Relaxed structures: P63/m Nb3Te4(10-10) on Fm-3m Au(111)

3 cells of Nb3Te4(10-10) on 16 of Au(111), with [0001] along [3-41]; the film is strained by +4.1% and −4.4% in the plane and +0.5% along its normal. The learned potential PET-MAD placed the film on the substrate, for up to three pairs of terminations. DFT then relaxed up to 6 Å on each side of the interface, with the rest of the substrate held and the rest of the film rigid, and the same atoms of each slab alone.

The interface (80 Au, 36 Nb and 48 Te atoms), relaxed in r2SCAN+rVV10:
164
Lattice="-2.9074 10.0714 0 -11.6294 0 0 0 0 43.2" pbc="T T F"
Au -11.628 1.676 7.204
Au -8.721 1.676 7.204
Au -5.813 1.676 7.204
Au -2.906 1.676 7.204
Au -10.174 4.194 7.204
Au -7.267 4.194 7.204
Au -4.359 4.194 7.204
Au -1.452 4.194 7.204
Au -11.628 6.712 7.204
Au -8.721 6.712 7.204
Au -5.813 6.712 7.204
Au -2.906 6.712 7.204
Au -13.082 9.229 7.204
Au -10.174 9.229 7.204
Au -7.267 9.229 7.204
Au -4.359 9.229 7.204
Au -10.176 2.514 9.632
Au -7.268 2.514 9.632
Au -4.361 2.514 9.632
Au -1.454 2.514 9.632
Au -11.629 5.032 9.632
Au -8.722 5.032 9.632
Au -5.814 5.032 9.632
Au -2.907 5.032 9.632
Au -13.083 7.55 9.632
Au -10.176 7.55 9.632
Au -7.268 7.55 9.632
Au -4.361 7.55 9.632
Au -11.629 10.067 9.632
Au -8.722 10.067 9.632
Au -5.814 10.067 9.632
Au -2.907 10.067 9.632
Au -10.176 0.839 12.003
Au -7.268 0.839 12.003
Au -4.361 0.839 12.003
Au -1.454 0.839 12.003
Au -11.629 3.357 12.003
Au -8.722 3.357 12.003
Au -5.815 3.357 12.003
Au -2.907 3.357 12.003
Au -13.083 5.875 12.003
Au -10.176 5.875 12.003
Au -7.268 5.875 12.003
Au -4.361 5.875 12.003
Au -11.629 8.393 12.003
Au -8.722 8.393 12.003
Au -5.815 8.393 12.003
Au -2.907 8.393 12.003
Au -8.761 1.627 14.349
Au -5.853 1.681 14.298
Au -2.889 1.736 14.313
Au -10.212 9.187 14.34
Au -11.613 1.638 14.361
Au -10.165 4.167 14.361
Au -7.26 4.212 14.366
Au -1.413 4.17 14.37
Au -4.353 4.255 14.355
Au -11.628 6.67 14.369
Au -8.686 6.732 14.394
Au -2.869 6.683 14.403
Au -5.793 6.764 14.384
Au -13.109 9.182 14.391
Au -4.334 9.234 14.385
Au -7.235 9.292 14.356
Au -4.506 2.563 16.605
Au -2.858 0.252 16.715
Au -7.383 2.474 16.682
Au -8.745 5.037 16.744
Au -5.814 5.104 16.725
Au -7.184 7.715 16.724
Au -8.861 10.04 16.652
Au -10.111 2.456 16.847
Au -1.206 2.471 16.838
Au -10.208 7.497 16.785
Au -4.241 7.516 16.794
Au -11.7 9.966 16.822
Au -2.761 4.794 16.858
Au -11.547 4.99 16.859
Au -13.04 7.423 16.9
Au -14.488 9.98 16.943
Nb -3.004 2.462 18.958
Nb -4.056 5.803 19.021
Nb -5.01 9.035 19.005
Te -5.646 1.627 19.282
Te -6.68 4.956 19.386
Te -7.649 8.29 19.401
Te -1.1 1.133 20.486
Te -2.067 4.527 20.538
Te -3.011 7.872 20.549
Nb -3.768 0.361 20.892
Nb -4.728 3.703 20.92
Nb -5.691 7.039 20.954
Te -7.22 2.924 22.454
Te -8.195 6.279 22.46
Te -9.16 9.648 22.455
Te -10.025 0.168 23.11
Te -3.582 2.221 23.082
Te -10.995 3.524 23.105
Te -4.553 5.572 23.104
Te -11.962 6.885 23.112
Te -5.531 8.948 23.088
Nb -0.919 1.237 23.562
Nb -1.889 4.598 23.566
Nb -2.864 7.952 23.565
Nb -7.385 1.058 24.504
Nb -8.354 4.415 24.504
Nb -9.323 7.773 24.504
Nb -4.663 0.047 24.705
Nb -5.632 3.404 24.705
Nb -6.601 6.761 24.705
Nb -12.094 3.214 25.656
Nb -13.063 6.571 25.656
Nb -14.033 9.928 25.656
Te -2.007 0.917 26.109
Te -9.427 2.233 26.137
Te -2.976 4.274 26.109
Te -10.396 5.59 26.137
Te -3.945 7.631 26.109
Te -11.365 8.947 26.137
Te -5.768 1.525 26.749
Te -6.737 4.882 26.749
Te -7.706 8.239 26.749
Nb -8.282 0.75 28.328
Nb -9.252 4.107 28.328
Nb -10.221 7.465 28.328
Te -11.929 3.314 28.643
Te -12.898 6.671 28.643
Te -13.867 10.028 28.643
Te -7.388 2.831 29.924
Te -8.357 6.189 29.924
Te -9.326 9.546 29.924
Nb -10.065 2.035 30.24
Nb -11.034 5.392 30.24
Nb -12.003 8.749 30.24
Te -0.898 1.233 31.878
Te -1.867 4.59 31.878
Te -2.836 7.948 31.878
Te -4.564 1.882 32.227
Te -5.533 5.239 32.227
Te -6.502 8.596 32.227
Te -8.809 0.59 32.418
Te -9.778 3.947 32.418
Te -10.747 7.304 32.418
Nb -7.081 2.961 32.819
Nb -8.051 6.318 32.819
Nb -9.02 9.675 32.819
Nb -2.061 2.703 33.924
Nb -3.03 6.06 33.924
Nb -3.999 9.418 33.924
Nb -10.841 1.795 34.005
Nb -11.81 5.152 34.005
Nb -12.779 8.509 34.005
Nb -5.515 1.619 34.789
Nb -6.484 4.976 34.789
Nb -7.453 8.334 34.789
Te -7.966 2.718 35.503
Te -8.935 6.075 35.503
Te -9.905 9.432 35.503
Te -3.031 0.564 35.692
Te -4 3.921 35.692
Te -4.969 7.278 35.692
Te -11.934 3.292 36.015
Te -12.903 6.649 36.015
Te -13.872 10.006 36.015

The strained slab of P63/m Nb3Te4(10-10) alone (36 Nb and 48 Te atoms), relaxed in r2SCAN+rVV10:
84
Lattice="-2.9074 10.0714 0 -11.6294 0 0 0 0 30.24" pbc="T T F"
Te -5.664 1.622 6.662
Nb -3.088 2.393 6.692
Te -6.633 4.979 6.662
Nb -4.057 5.75 6.691
Te -7.602 8.336 6.662
Nb -5.026 9.108 6.691
Te -1.08 1.161 8.083
Te -2.049 4.519 8.083
Te -3.018 7.876 8.083
Nb -3.812 0.342 8.352
Nb -4.781 3.699 8.352
Nb -5.75 7.056 8.352
Te -7.258 2.924 9.996
Te -8.227 6.281 9.997
Te -9.196 9.638 9.996
Te -3.629 2.219 10.608
Te -4.598 5.577 10.608
Te -5.567 8.934 10.608
Te -10.048 0.169 10.66
Te -11.018 3.526 10.66
Te -11.987 6.883 10.66
Nb -0.95 1.238 11.12
Nb -1.919 4.595 11.12
Nb -2.888 7.952 11.12
Nb -7.413 1.057 12.045
Nb -8.383 4.414 12.045
Nb -9.352 7.771 12.045
Nb -4.691 0.045 12.246
Nb -5.66 3.403 12.246
Nb -6.629 6.76 12.246
Nb -12.123 3.212 13.196
Nb -13.092 6.569 13.196
Nb -14.061 9.926 13.196
Te -2.036 0.915 13.649
Te -3.005 4.272 13.649
Te -3.974 7.629 13.649
Te -9.455 2.231 13.677
Te -10.424 5.588 13.677
Te -11.393 8.946 13.677
Te -5.797 1.523 14.29
Te -6.766 4.88 14.29
Te -7.735 8.237 14.29
Nb -8.311 0.749 15.868
Nb -9.28 4.106 15.868
Nb -10.249 7.463 15.868
Te -11.957 3.312 16.183
Te -12.926 6.67 16.183
Te -13.896 10.027 16.183
Te -7.416 2.83 17.465
Te -8.385 6.187 17.465
Te -9.354 9.544 17.465
Nb -10.093 2.034 17.78
Nb -11.062 5.391 17.78
Nb -12.031 8.748 17.78
Te -0.927 1.232 19.419
Te -1.896 4.589 19.419
Te -2.865 7.946 19.419
Te -4.593 1.88 19.767
Te -5.562 5.237 19.767
Te -6.531 8.594 19.767
Te -8.837 0.588 19.959
Te -9.806 3.945 19.959
Te -10.775 7.302 19.959
Nb -7.11 2.959 20.359
Nb -8.079 6.316 20.359
Nb -9.048 9.674 20.359
Nb -10.87 1.793 21.545
Nb -2.09 2.702 21.464
Nb -11.839 5.151 21.545
Nb -3.059 6.059 21.464
Nb -12.808 8.508 21.545
Nb -4.028 9.416 21.464
Nb -5.543 1.618 22.329
Nb -6.512 4.975 22.329
Nb -7.481 8.332 22.329
Te -7.995 2.716 23.044
Te -8.964 6.074 23.044
Te -9.933 9.431 23.044
Te -3.059 0.562 23.232
Te -4.028 3.919 23.232
Te -4.997 7.276 23.232
Te -11.962 3.29 23.555
Te -12.931 6.647 23.555
Te -13.9 10.004 23.555

The interface (80 Au, 36 Nb and 48 Te atoms), relaxed in r2SCAN+rVV10:
164
Lattice="-2.9074 10.0714 0 -11.6294 0 0 0 0 43.2" pbc="T T F"
Au -11.628 1.676 7.215
Au -8.721 1.676 7.215
Au -5.813 1.676 7.215
Au -2.906 1.676 7.215
Au -10.174 4.194 7.215
Au -7.267 4.194 7.215
Au -4.359 4.194 7.215
Au -1.452 4.194 7.215
Au -11.628 6.712 7.215
Au -8.721 6.712 7.215
Au -5.813 6.712 7.215
Au -2.906 6.712 7.215
Au -13.082 9.229 7.215
Au -10.174 9.229 7.215
Au -7.267 9.229 7.215
Au -4.359 9.229 7.215
Au -10.176 2.514 9.643
Au -7.268 2.514 9.643
Au -4.361 2.514 9.643
Au -1.454 2.514 9.643
Au -11.629 5.032 9.643
Au -8.722 5.032 9.643
Au -5.814 5.032 9.643
Au -2.907 5.032 9.643
Au -13.083 7.55 9.643
Au -10.176 7.55 9.643
Au -7.268 7.55 9.643
Au -4.361 7.55 9.643
Au -11.629 10.067 9.643
Au -8.722 10.067 9.643
Au -5.814 10.067 9.643
Au -2.907 10.067 9.643
Au -10.176 0.839 12.014
Au -7.268 0.839 12.014
Au -4.361 0.839 12.014
Au -1.454 0.839 12.014
Au -11.629 3.357 12.014
Au -8.722 3.357 12.014
Au -5.815 3.357 12.014
Au -2.907 3.357 12.014
Au -13.083 5.875 12.014
Au -10.176 5.875 12.014
Au -7.268 5.875 12.014
Au -4.361 5.875 12.014
Au -11.629 8.393 12.014
Au -8.722 8.393 12.014
Au -5.815 8.393 12.014
Au -2.907 8.393 12.014
Au -5.809 1.665 14.321
Au -7.279 4.208 14.312
Au -4.31 4.204 14.331
Au -8.782 6.735 14.336
Au -5.764 6.739 14.309
Au -7.24 9.24 14.313
Au -8.777 1.662 14.393
Au -2.851 1.696 14.352
Au -10.228 4.197 14.381
Au -11.688 6.69 14.405
Au -2.876 6.722 14.428
Au -13.111 9.213 14.442
Au -10.256 9.211 14.382
Au -4.3 9.254 14.372
Au -11.631 1.674 14.451
Au -1.446 4.189 14.462
Au -7.281 2.518 16.605
Au -8.76 5.028 16.638
Au -5.737 5.048 16.608
Au -7.217 7.529 16.596
Au -8.728 10.007 16.595
Au -2.902 0.042 16.684
Au -4.336 2.525 16.662
Au -10.281 7.47 16.741
Au -10.217 2.58 16.824
Au -4.379 7.624 16.778
Au -11.667 10.061 16.801
Au -11.784 5.041 16.943
Au -2.934 5.063 16.885
Au -0.052 0.152 17.029
Au -1.488 2.562 17.018
Au -13.25 7.662 17.022
Te -7.49 6.029 19.124
Te -6.515 2.678 19.215
Te -8.45 9.429 19.231
Te -11.128 6.697 19.441
Te -10.168 3.305 19.518
Te -12.088 10.051 19.53
Te -2.743 2.051 19.704
Te -3.701 5.405 19.685
Te -4.679 8.757 19.654
Nb -11.832 0.974 20.143
Nb -12.781 4.33 20.128
Nb -13.76 7.695 20.123
Nb -5.404 1.205 21.21
Nb -6.36 4.576 21.156
Nb -9.184 5.506 21.236
Nb -7.322 7.879 21.159
Nb -8.228 2.113 21.277
Nb -10.174 8.849 21.271
Nb -1.625 2.375 22.236
Nb -2.581 5.718 22.22
Nb -3.566 9.086 22.214
Te -10.729 1.287 22.68
Te -4.307 3.364 22.733
Te -11.682 4.654 22.657
Te -5.266 6.714 22.726
Te -12.663 8.005 22.659
Te -6.248 10.06 22.728
Te -8.003 4.033 23.314
Te -8.973 7.372 23.32
Te -7.056 0.654 23.354
Nb -4.517 1.465 24.886
Nb -5.486 4.822 24.886
Nb -6.455 8.179 24.886
Te -1.839 2.258 25.201
Te -2.808 5.615 25.201
Te -3.778 8.973 25.201
Te -6.38 2.741 26.482
Te -7.349 6.098 26.482
Te -8.319 9.455 26.482
Nb -2.734 0.18 26.797
Nb -3.703 3.537 26.797
Nb -4.673 6.894 26.797
Te -11.845 0.951 28.379
Te -12.814 4.309 28.379
Te -13.784 7.666 28.379
Te -8.084 0.344 29.016
Te -3.878 1.662 28.988
Te -9.053 3.701 29.016
Te -4.847 5.019 28.988
Te -10.022 7.059 29.016
Te -5.817 8.376 28.988
Nb -6.543 2.637 29.473
Nb -7.512 5.994 29.473
Nb -8.481 9.351 29.473
Nb -11.713 2.835 30.423
Nb -12.682 6.192 30.423
Nb -13.652 9.55 30.423
Nb -1.837 0.49 30.624
Nb -2.806 3.847 30.624
Nb -3.775 7.204 30.624
Nb -7.005 0.658 31.581
Nb -7.974 4.016 31.581
Nb -8.943 7.373 31.581
Te -5.465 2.939 32.046
Te -6.434 6.296 32.046
Te -7.403 9.653 32.046
Te -9.667 1.656 32.053
Te -10.636 5.013 32.053
Te -11.605 8.37 32.053
Te -1.703 2.346 32.661
Te -2.672 5.703 32.661
Te -3.641 9.06 32.661
Nb -10.817 3.134 34.289
Nb -11.786 6.491 34.289
Nb -12.755 9.848 34.289
Te -7.078 0.602 34.614
Te -8.047 3.959 34.614
Te -9.016 7.316 34.614
Nb -9.171 1.812 35.948
Nb -10.14 5.169 35.948
Nb -11.109 8.526 35.948
Te -11.749 1.043 35.981
Te -12.718 4.4 35.981
Te -13.687 7.757 35.981

The strained slab of P63/m Nb3Te4(10-10) alone (36 Nb and 48 Te atoms), relaxed in r2SCAN+rVV10:
84
Lattice="-2.9074 10.0714 0 -11.6294 0 0 0 0 30.24" pbc="T T F"
Te -6.508 2.693 6.613
Te -7.477 6.05 6.613
Te -8.446 9.407 6.613
Te -9.178 0.002 7.003
Te -10.147 3.359 7.003
Te -11.116 6.716 7.003
Te -2.5 2.149 7.227
Te -3.469 5.506 7.227
Te -4.438 8.863 7.227
Nb -11.66 1.057 7.918
Nb -12.629 4.414 7.918
Nb -13.598 7.771 7.918
Nb -5.362 1.216 8.648
Nb -6.332 4.574 8.648
Nb -7.301 7.931 8.648
Nb -8.186 2.156 8.739
Nb -9.155 5.513 8.739
Nb -10.124 8.869 8.739
Nb -1.593 2.406 9.882
Nb -2.563 5.763 9.883
Nb -3.531 9.119 9.883
Te -3.341 0.017 10.272
Te -4.31 3.374 10.272
Te -5.279 6.731 10.272
Te -10.673 1.334 10.447
Te -11.642 4.691 10.447
Te -12.611 8.048 10.447
Te -6.996 0.692 10.809
Te -7.965 4.05 10.809
Te -8.934 7.407 10.81
Nb -4.558 1.478 12.46
Nb -5.527 4.835 12.46
Nb -6.496 8.192 12.46
Te -1.88 2.271 12.775
Te -2.849 5.628 12.775
Te -3.819 8.985 12.775
Te -6.421 2.754 14.056
Te -7.391 6.111 14.056
Te -8.36 9.468 14.056
Nb -2.775 0.193 14.371
Nb -3.744 3.55 14.371
Nb -4.714 6.907 14.371
Te -11.886 0.964 15.953
Te -12.856 4.321 15.953
Te -13.825 7.678 15.953
Te -8.125 0.357 16.59
Te -3.92 1.675 16.562
Te -9.094 3.714 16.59
Te -4.889 5.032 16.562
Te -10.063 7.071 16.59
Te -5.858 8.389 16.562
Nb -6.584 2.65 17.047
Nb -7.553 6.007 17.047
Nb -8.522 9.364 17.047
Nb -11.755 2.848 17.997
Nb -12.724 6.205 17.997
Nb -13.693 9.562 17.997
Nb -1.878 0.502 18.198
Nb -2.847 3.859 18.198
Nb -3.816 7.216 18.198
Nb -7.046 0.671 19.155
Nb -8.015 4.028 19.155
Nb -8.985 7.386 19.155
Te -9.708 1.669 19.628
Te -5.506 2.952 19.62
Te -10.677 5.026 19.628
Te -6.476 6.309 19.62
Te -11.646 8.383 19.628
Te -7.445 9.666 19.62
Te -1.744 2.359 20.235
Te -2.713 5.716 20.235
Te -3.683 9.073 20.235
Nb -10.858 3.147 21.863
Nb -11.827 6.504 21.863
Nb -12.796 9.861 21.863
Te -7.119 0.615 22.188
Te -8.088 3.972 22.188
Te -9.057 7.329 22.188
Nb -9.212 1.825 23.522
Nb -10.181 5.182 23.522
Nb -11.151 8.539 23.522
Te -11.79 1.055 23.555
Te -12.759 4.413 23.555
Te -13.728 7.77 23.555
